Relaxed point defects in HgZn2Te3 (Cc)

Each is one defect in a periodic cell, named by the atoms that it adds and removes. Nearby atoms may have rearranged, and its site needn't be the most stable one. Unless it was free, the lattice is the bulk crystal's, which may come from another functional.

One interstitial N atom (Hg8NTe24Zn16, charge -3), relaxed in r2SCAN+rVV10:
49
Lattice="-6.3148 6.6098 7.174 -6.3148 -6.6098 7.174 8.904 6.6098 7.1857" pbc="T T T"
Te 0.169 1.272 2.798
Hg -1.141 -1.122 3.418
Te -1.262 3.625 6.016
Te -1.297 -1.393 6.192
Te -4.985 1.104 6.257
Te -4.927 -3.248 6.37
Te -5.015 5.487 6.469
Te 2.492 5.089 6.58
Zn -6.189 -1.062 7.132
Zn -2.483 5.587 7.144
Zn -6.199 3.246 7.157
Zn 5.012 5.553 7.179
Hg -2.252 1.177 7.292
Zn 0.883 2.717 7.418
Zn 0.796 -0.422 7.451
N -0.133 1.191 8.053
Te -2.322 -3.408 9.848
Te -6.362 -1.05 9.767
Te -6.188 3.133 9.81
Te -2.524 5.451 9.801
Te 5.055 5.549 9.834
Te 1.403 7.843 9.936
Zn -0.083 1.109 10
Te 1.575 3.205 10.051
Te -2.707 1.202 10.236
Zn -7.567 -3.204 10.628
Zn -3.582 7.683 10.723
Zn -7.527 1.084 10.833
Hg 0.154 5.486 10.755
Zn 3.863 7.694 10.82
Zn 4.003 3.398 10.928
Zn 0.137 9.925 10.873
Hg -3.788 -1.249 10.993
Zn -3.799 3.414 10.986
Te -0.208 1.063 13.26
Te -3.628 7.681 13.328
Te -7.478 1.06 13.466
Te 0.197 10.1 13.515
Te -3.796 3.739 13.577
Te 0.191 5.312 13.602
Hg -4.559 1.136 14.123
Hg 2.31 1.172 14.341
Zn -1.311 3.208 14.28
Hg -1.02 7.717 14.342
Zn -8.732 3.146 14.368
Te -1.119 3.117 16.941
Te -4.99 5.441 17.165
Te -1.1 7.837 17.194
Hg -2.323 5.417 18.011

One interstitial N atom (Hg8NTe24Zn16, charge -1), loosely relaxed in r2SCAN+rVV10:
49
Lattice="-6.3148 6.6098 7.174 -6.3148 -6.6098 7.174 8.904 6.6098 7.1857" pbc="T T T"
Te 0.151 1.151 2.751
Hg -1.213 -1.133 3.592
Zn -1.123 3.257 3.645
Te -4.963 -3.237 6.273
Te -5.136 1.052 6.305
Te -1.045 3.461 6.266
Te -1.223 -1.249 6.417
Te -5.49 5.086 6.405
Te 2.585 5.411 6.387
Hg -2.366 1.191 7.238
Zn 1.385 3.233 7.196
Zn 5.047 5.52 7.227
Zn -6.209 -1.139 7.264
Zn -2.252 5.609 7.412
N -3.935 4.727 7.54
Zn -3.981 3.766 9.214
Te -2.458 -3.434 9.845
Te -6.42 3.07 9.807
Te -6.313 -1.16 9.887
Te 1.468 3.101 9.859
Te 5.007 5.508 9.87
Te -2.547 1.498 10.027
Te 1.405 7.873 10.003
Te -2.294 5.614 10.096
Hg -3.583 -0.998 10.701
Zn -7.56 0.924 10.846
Zn -0.044 1.139 10.769
Zn 3.918 3.299 10.813
Zn -3.692 7.673 10.849
Hg 0.378 5.438 10.917
Zn 3.867 7.684 10.859
Te -3.648 3.536 13.3
Te -0.152 1.086 13.426
Te -0.208 9.919 13.411
Te -7.563 1.085 13.463
Te -3.923 7.61 13.483
Te 0.195 5.279 13.71
Hg 2.563 1.05 14.237
Hg -4.817 1.287 14.327
Zn -8.813 3.209 14.373
Zn -1.324 3.238 14.436
Zn -5.035 5.387 14.447
Hg -1.299 7.515 14.413
Zn 2.139 9.539 14.39
Te -1.034 3.078 17.077
Te -5.153 5.532 17.086
Te -1.152 7.72 17.241
Zn -6.318 3.335 17.95
Hg -2.425 5.325 17.996

One interstitial N atom (Hg8NTe24Zn16, charge +1), loosely relaxed in r2SCAN+rVV10:
49
Lattice="-6.3148 6.6098 7.174 -6.3148 -6.6098 7.174 8.904 6.6098 7.1857" pbc="T T T"
Te -0.024 1.48 2.839
Hg -1.103 -1.078 3.488
Te -4.875 -3.41 6.04
Te -5.231 1.047 6.223
Te -1.208 3.516 6.229
Te -1.217 -1.197 6.348
Te 2.575 5.376 6.394
Te -5.047 5.32 6.451
Hg -2.52 1.174 7.048
Zn 1.254 3.212 7.144
Zn 5.096 5.521 7.174
Hg -6.32 -5.528 7.251
Zn -6.369 3.226 7.305
Zn -2.565 5.487 7.303
Te -5.577 -0.59 9.194
Te -2.396 -3.538 9.822
Te 1.394 3.212 9.79
Te 5.069 5.514 9.812
Te -2.346 1.387 9.92
Te -6.368 3.026 9.941
Te -2.709 5.507 9.916
Te 1.36 7.796 10.003
N -7.081 -0.962 10.391
Zn 3.897 3.311 10.592
Zn -7.653 -2.802 10.737
Hg -0.017 5.458 10.729
Zn 3.882 7.651 10.706
Zn 0.137 1.151 10.791
Zn -3.9 3.325 10.818
Zn -3.876 7.716 10.8
Zn 0.078 9.927 10.798
Hg -3.065 -1.098 10.894
Zn -7.761 0.757 11.013
Te -0.063 1.089 13.42
Te -3.846 7.676 13.433
Te 0.104 10.049 13.436
Te -3.722 3.464 13.458
Te -7.694 1.05 13.584
Te 0.116 5.289 13.576
Zn 2.668 5.199 13.947
Hg -4.993 1.157 14.339
Zn -8.801 3.298 14.343
Hg -1.129 7.697 14.291
Zn -1.264 3.216 14.394
Zn -5.056 5.538 14.382
Te -1.175 3.187 17.039
Te -5.181 5.522 17.018
Te -1.194 7.727 17.098
Hg -2.558 5.444 17.984

One interstitial N atom (Hg8NTe24Zn16, charge -2, atomic moments summing to 0.7 μB), loosely relaxed in r2SCAN+rVV10:
49
Lattice="-6.3148 6.6098 7.174 -6.3148 -6.6098 7.174 8.904 6.6098 7.1857" pbc="T T T"
Te 0.127 1.266 2.792
Hg -1.196 -1.101 3.476
Te -1.263 3.57 6.11
Te -4.939 -3.237 6.338
Te -1.282 -1.317 6.29
Te -5.019 1.097 6.279
Te -5.014 5.475 6.447
Te 2.507 5.116 6.534
Zn -6.204 -1.077 7.165
Zn -6.201 3.255 7.194
Zn 5.031 5.535 7.169
Zn -2.502 5.597 7.162
Hg -2.227 1.178 7.29
Zn 1.006 2.772 7.397
N 0.004 1.221 8.094
Te -6.395 -1.078 9.807
Te -2.528 5.464 9.801
Te 5.031 5.55 9.833
Te -2.342 -3.431 9.851
Te -6.215 3.163 9.85
Te 1.396 7.84 9.914
Te 1.542 3.214 10.03
Zn -0.064 1.096 10.082
Te -2.696 1.193 10.132
Zn -7.6 -3.24 10.687
Zn -3.641 7.672 10.7
Zn -7.539 1.085 10.827
Hg 0.144 5.513 10.764
Zn 3.838 7.692 10.842
Hg -3.792 -1.256 10.939
Zn -3.792 3.414 10.935
Zn 3.991 3.376 10.89
Zn 0.119 9.905 10.855
Te -0.204 1.059 13.255
Te -3.603 7.677 13.307
Te -7.504 1.083 13.461
Te -3.776 3.704 13.533
Te 0.211 10.098 13.493
Te 0.191 5.302 13.594
Hg -4.59 1.135 14.113
Hg 2.334 1.165 14.316
Zn -1.299 3.202 14.283
Hg -0.985 7.72 14.321
Zn -8.773 3.173 14.387
Zn -5.406 6.182 14.633
Te -1.137 3.106 16.956
Te -4.996 5.428 17.15
Te -1.106 7.835 17.17
Hg -2.313 5.433 17.989

One interstitial N atom (Hg8NTe24Zn16, atomic moments summing to 0.7 μB), loosely relaxed in r2SCAN+rVV10:
49
Lattice="-6.3148 6.6098 7.174 -6.3148 -6.6098 7.174 8.904 6.6098 7.1857" pbc="T T T"
Te -0.021 1.476 2.846
Hg -1.053 -1.126 3.437
Te -4.899 -3.318 6.087
Te -5.141 1.088 6.127
Te -1.201 -1.215 6.331
Te -1.189 3.502 6.28
Te -5.045 5.328 6.442
Te 2.596 5.375 6.377
Hg -2.484 1.145 7.078
Hg -6.285 -5.494 7.245
Zn 1.287 3.23 7.162
Zn 5.098 5.515 7.181
Zn -6.324 3.178 7.272
Zn -2.564 5.491 7.294
Te -5.675 -0.62 9.309
Te -2.362 -3.555 9.836
Te 1.409 3.206 9.803
Te 5.091 5.528 9.807
Te -2.344 1.362 9.928
Te -6.359 2.974 9.921
Te -2.719 5.51 9.907
Te 1.371 7.786 9.959
N -7.224 -1.016 10.505
Zn 3.904 3.357 10.642
Hg -0.017 5.455 10.705
Zn 3.889 7.678 10.692
Zn -7.702 -2.866 10.806
Hg -3.196 -1.128 10.821
Zn 0.122 1.153 10.788
Zn -3.892 3.31 10.795
Zn -3.872 7.721 10.801
Zn 0.1 9.906 10.788
Zn -7.846 0.732 11.049
Te -0.038 1.077 13.415
Te -3.706 3.463 13.436
Te -3.849 7.674 13.437
Te 0.132 10.052 13.43
Te 0.122 5.317 13.539
Te -7.702 1.069 13.594
Zn 2.676 5.348 14.019
Hg -4.983 1.15 14.307
Zn -1.232 3.226 14.349
Hg -1.126 7.711 14.276
Zn -8.812 3.311 14.373
Zn -5.054 5.52 14.383
Te -1.18 3.196 16.985
Te -5.184 5.521 17.014
Te -1.238 7.757 17.094
Hg -2.557 5.437 17.971
